Computed properties of Cs3SnSb3 (Cm)

Cs3SnSb3 was built from Cs3PbSb3 (Cm; itself a constructed crystal) by replacing Pb by Sn.

How was it computed?
Structure relaxed by r2SCAN in the program VASP. Relaxed separately: PBEsol (GPAW) and the machine-learned potential MACE-MPA-0.

Computing times, on virtual CPUs of a shared Intel Xeon server
Method | k-points | One run
r2SCAN (VASP) | 9×6×9 | not given
r2SCAN (GPAW) | 9×6×9 | 23 min on 8 CPUs
PBEsol (GPAW) | 9×6×9 | 6.8 min on 8 CPUs
LAK (VASP) | 9×6×9 | not given
MACE-MPA-0 | n/a | under 1 s on 1 CPU
One run is the wall time to compute the 7-atom cell from scratch, at fixed geometry with those k-points, plus any analysis of its bands, orbitals and charges, which differs between methods.

Where are the atoms?
The crystal is monoclinic (Cm). Its primitive cell in JSON:
{"lattice_angstrom": [[0.0, 4.4221, 0.0], [-0.8849, 0.0, 7.5398], [9.5607, -2.2111, -0.1312]], "species": ["Sb", "Sb", "Sb", "Cs", "Cs", "Cs", "Sn"], "fractional": [[0.2171, 0.2517, 0.4342], [0.6655, 0.0231, 0.331], [0.9102, 0.4897, 0.8204], [0.994, 0.9965, 0.988], [0.2906, 0.7548, 0.5812], [0.5818, 0.4971, 0.1636], [0.3718, 0.2492, 0.7437]]}

What does the calculation predict?
Property | Method and value
Formation energy (eV/atom) | r2SCAN gives −0.512, PBEsol gives −0.396, MACE-MPA-0 gives −0.388
Volume per atom (Å³) | r2SCAN gives 45.47, PBEsol gives 43.12, MACE-MPA-0 gives 45.84
Bulk modulus (GPa) | MACE-MPA-0 gives 14

It has no band gap in r2SCAN.

What is known of its stability?
At 0 K, MACE-MPA-0 finds no imaginary vibration in a supercell of 28 atoms.